Relaxed structures: Im-3m W(100) on Pm-3m ScPt3(100)

8 cells of W(100) on 5 of ScPt3(100), with [011] along [012]; the film is strained by −0.6% and −0.6% in the plane and +0.5% along its normal. The learned potential PET-MAD placed the film on the substrate, for up to three pairs of terminations. DFT then relaxed up to 6 Å on each side of the interface, with the rest of the substrate held and the rest of the film rigid, and the same atoms of each slab alone.

The interface (Pt45Sc15W64), relaxed in r2SCAN+rVV10:
124
Lattice="3.9734 7.9469 0 -7.9469 3.9734 0 0 0 38.4" pbc="T T F"
Sc -7.946 3.972 7.676
Sc -3.973 3.972 7.676
Sc 0 3.972 7.676
Sc -3.973 7.946 7.676
Sc 0 7.946 7.676
Pt -1.989 1.986 7.752
Pt -5.963 5.959 7.752
Pt -1.989 5.959 7.752
Pt 1.984 5.959 7.752
Pt -1.989 9.933 7.752
Pt -3.973 1.986 9.697
Pt 0.001 1.986 9.697
Pt -5.961 3.974 9.697
Pt -1.987 3.974 9.697
Pt 1.986 3.974 9.697
Pt -3.973 5.96 9.697
Pt 0.001 5.96 9.697
Pt -1.987 7.948 9.697
Pt 1.986 7.948 9.697
Pt -3.973 9.933 9.697
Pt -1.987 1.988 11.694
Sc -3.975 3.972 11.693
Sc -0.002 3.972 11.693
Pt -5.96 5.961 11.694
Pt -1.987 5.961 11.694
Pt 1.987 5.961 11.694
Sc -3.975 7.946 11.693
Sc -0.002 7.946 11.693
Sc 3.971 7.946 11.693
Pt -1.987 9.935 11.694
Pt -5.96 3.974 13.646
Pt 0 5.96 13.646
Pt -0.003 2.001 13.682
Pt -2.002 3.971 13.682
Pt 1.983 3.971 13.672
Pt -3.971 5.957 13.673
Pt -1.984 7.949 13.672
Pt 2.001 7.95 13.682
Pt -3.976 9.937 13.672
Pt 0.003 9.919 13.681
Sc -7.877 3.984 15.638
Sc -4.042 3.961 15.638
Sc -0.011 4.043 15.638
Sc -3.974 7.948 15.618
Sc 0.012 7.878 15.638
Pt -1.987 1.987 15.664
Pt -5.963 5.915 15.656
Pt -1.941 5.956 15.654
Pt 1.942 5.964 15.656
Pt -1.982 9.979 15.654
Pt 0.014 2.112 17.615
Pt -2.11 3.989 17.617
Pt -3.889 5.993 17.599
Pt -5.927 7.863 17.602
Pt 2.114 7.933 17.615
Pt -2.018 8.03 17.599
Pt -0.015 9.809 17.617
Pt -4.054 9.902 17.601
Pt -5.957 3.977 18.175
Pt 0.004 5.962 18.174
W -0.088 0.917 19.803
W -3.862 3.06 19.801
W -0.905 3.873 19.8
W 2.148 5.114 19.785
W -5.097 6.11 19.788
W -2.126 6.812 19.786
W 0.924 8.046 19.803
W -2.825 9.783 19.783
W -5.95 3.975 21.27
W 0.01 5.961 21.27
W -1.977 1.988 21.382
W 0.992 2.993 21.372
W -2.981 4.957 21.372
W 3.002 6.967 21.372
W -3.963 7.949 21.364
W -0.972 8.93 21.372
W 0.015 0.987 22.962
W -3.967 2.99 22.962
W -0.974 3.979 22.962
W 1.998 4.986 22.953
W -4.974 5.963 22.954
W -1.977 6.938 22.954
W 0.995 7.944 22.963
W -2.952 9.935 22.953
W -1.976 1.988 24.527
W 1.004 2.984 24.526
W -5.949 3.975 24.515
W -2.972 4.968 24.526
W 0.011 5.962 24.515
W 2.993 6.956 24.526
W -3.963 7.949 24.531
W -0.982 8.94 24.526
W 0.011 0.995 26.126
W -3.963 2.982 26.126
W -0.983 3.975 26.126
W 1.997 4.969 26.126
W -4.956 5.962 26.126
W -1.976 6.955 26.126
W 1.004 7.949 26.126
W -2.969 9.936 26.126
W -1.975 1.989 27.678
W 1.005 2.983 27.678
W -5.949 3.976 27.678
W -2.969 4.969 27.678
W 0.011 5.963 27.678
W 2.991 6.956 27.678
W -3.962 7.949 27.678
W -0.982 8.943 27.678
W 0.014 0.997 29.331
W -3.959 2.984 29.331
W -0.979 3.977 29.331
W 2.001 4.97 29.331
W -4.953 5.964 29.331
W -1.973 6.957 29.331
W 1.007 7.95 29.331
W -2.966 9.937 29.331
W -1.969 1.988 30.74
W 1.011 2.981 30.74
W -5.943 3.974 30.74
W -2.963 4.968 30.74
W 0.018 5.961 30.74
W 2.998 6.954 30.74
W -3.956 7.948 30.74
W -0.976 8.941 30.74

The strained slab of Im-3m W(100) alone (W64), relaxed in r2SCAN+rVV10:
64
Lattice="3.9734 7.9469 0 -7.9469 3.9734 0 0 0 24" pbc="T T F"
W 0.26 0.873 6.536
W -3.713 2.86 6.536
W -1.226 4.102 6.537
W 2.248 4.848 6.536
W -5.199 6.088 6.537
W -1.725 6.835 6.536
W 0.762 8.077 6.537
W -3.211 10.064 6.537
W -1.94 1.976 8.048
W 0.976 3.001 8.047
W -5.913 3.962 8.048
W -2.997 4.988 8.047
W 0.047 5.949 8.047
W 2.963 6.974 8.048
W -3.927 7.935 8.047
W -1.01 8.96 8.048
W 0.027 0.992 9.653
W -3.947 2.979 9.653
W -0.99 3.984 9.653
W 2.013 4.965 9.653
W -4.964 5.971 9.653
W -1.96 6.952 9.653
W 0.996 7.958 9.653
W -2.977 9.944 9.653
W -1.97 1.991 11.22
W 1.007 2.986 11.22
W -5.944 3.978 11.22
W -2.967 4.972 11.22
W 0.016 5.964 11.219
W 2.994 6.959 11.22
W -3.957 7.951 11.219
W -0.98 8.946 11.22
W 0.015 0.998 12.825
W -3.958 2.985 12.825
W -0.978 3.978 12.825
W 2.002 4.972 12.825
W -4.952 5.965 12.825
W -1.972 6.958 12.825
W 1.008 7.952 12.825
W -2.965 9.938 12.825
W -1.971 1.992 14.377
W 1.009 2.986 14.377
W -5.945 3.979 14.377
W -2.964 4.972 14.377
W 0.016 5.965 14.377
W 2.996 6.959 14.377
W -3.958 7.952 14.377
W -0.978 8.946 14.377
W 0.018 1 16.03
W -3.955 2.986 16.03
W -0.975 3.98 16.03
W 2.005 4.973 16.03
W -4.949 5.967 16.03
W -1.968 6.96 16.03
W 1.012 7.953 16.03
W -2.962 9.94 16.03
W -1.965 1.99 17.439
W 1.015 2.984 17.439
W -5.938 3.977 17.439
W -2.958 4.971 17.439
W 0.022 5.964 17.439
W 3.002 6.957 17.439
W -3.952 7.95 17.439
W -0.972 8.944 17.439

The interface (Pt45Sc15W64), relaxed in r2SCAN+rVV10:
124
Lattice="3.9734 7.9469 0 -7.9469 3.9734 0 0 0 38.4" pbc="T T F"
Pt 0 1.985 7.671
Pt -5.961 3.972 7.671
Pt -1.988 3.972 7.671
Pt 1.986 3.972 7.671
Pt -3.973 5.959 7.671
Pt 0 5.959 7.671
Pt -1.988 7.945 7.671
Pt 1.986 7.945 7.671
Pt -3.973 9.932 7.671
Pt 0 9.932 7.671
Sc -7.945 3.973 9.525
Sc -3.971 3.973 9.525
Sc 0.002 3.973 9.525
Sc -3.971 7.947 9.525
Sc 0.002 7.947 9.525
Pt -1.987 1.986 9.587
Pt -5.96 5.96 9.587
Pt -1.987 5.96 9.587
Pt 1.986 5.96 9.587
Pt -1.987 9.933 9.587
Pt -5.961 3.972 11.55
Pt -1.987 3.973 11.55
Pt 1.986 3.972 11.55
Pt -1.987 7.946 11.55
Pt 1.986 7.946 11.55
Pt -3.974 1.986 11.55
Pt 0 1.986 11.55
Pt -3.974 5.959 11.55
Pt 0 5.959 11.55
Pt -3.974 9.933 11.55
Pt -1.991 1.991 13.527
Sc -3.981 3.974 13.522
Sc -0.012 3.969 13.519
Pt -5.962 5.96 13.525
Pt -1.991 5.959 13.504
Pt 1.983 5.955 13.523
Sc -3.972 7.949 13.526
Sc 0 7.939 13.524
Sc 3.973 7.944 13.501
Pt -1.99 9.926 13.522
Pt -0.013 1.952 15.511
Pt -5.993 3.964 15.51
Pt -2.014 4.011 15.523
Pt 1.964 3.971 15.494
Pt -0.036 5.933 15.517
Pt -3.955 5.975 15.514
Pt -1.97 7.912 15.52
Pt 2.015 7.937 15.502
Pt -0.017 9.932 15.494
Pt -3.97 9.961 15.518
Sc -0.067 3.854 17.426
Sc -4.075 4.036 17.412
Sc 0.118 7.884 17.381
Sc -3.981 8.032 17.357
Pt -2.056 2.026 17.466
Pt 1.935 5.903 17.496
Pt -5.959 5.988 17.492
Pt -1.941 9.879 17.523
Sc 0 0.01 17.618
Pt -1.995 5.965 17.691
W -1.363 8.145 19.728
W -2.017 1.17 19.835
W -5.782 3.024 19.825
W -2.546 3.897 19.757
W 0.175 5.435 19.752
W -3.755 6.778 19.814
W -4.947 9.816 19.808
W -6.789 6.037 19.873
W -7.865 4.045 21.295
W -3.896 2.069 21.356
W -0.832 3.069 21.378
W -4.85 5.005 21.359
W -1.879 6.023 21.39
W 1.075 7.097 21.377
W -5.873 8.001 21.359
W -2.954 9.012 21.427
W -1.887 1.077 22.982
W -5.877 3.062 22.976
W -2.861 4.035 22.962
W 0.108 5.068 22.965
W -6.855 6.019 22.99
W -3.893 6.999 22.983
W -0.931 8.038 22.963
W -4.888 10.022 22.98
W -3.885 2.065 24.533
W -0.895 3.053 24.538
W -7.857 4.049 24.53
W -4.875 5.035 24.54
W -1.892 6.036 24.546
W 1.082 7.038 24.541
W -5.872 8.023 24.532
W -2.901 9.016 24.547
W -1.896 1.069 26.142
W -5.87 3.056 26.142
W -2.89 4.049 26.142
W 0.09 5.043 26.142
W -6.863 6.036 26.142
W -3.883 7.029 26.142
W -0.903 8.023 26.142
W -4.877 10.009 26.142
W -3.883 2.063 27.694
W -0.903 3.056 27.694
W -7.856 4.05 27.694
W -4.876 5.043 27.694
W -1.896 6.037 27.694
W 1.084 7.03 27.694
W -5.869 8.023 27.694
W -2.889 9.017 27.694
W -1.893 1.071 29.347
W -5.867 3.058 29.347
W -2.887 4.051 29.347
W 0.093 5.044 29.347
W -6.86 6.037 29.347
W -3.88 7.031 29.347
W -0.9 8.024 29.347
W -4.873 10.011 29.347
W -3.876 2.061 30.756
W -0.896 3.055 30.756
W -7.85 4.048 30.756
W -4.87 5.041 30.756
W -1.89 6.035 30.756
W 1.09 7.028 30.756
W -5.863 8.021 30.756
W -2.883 9.015 30.756
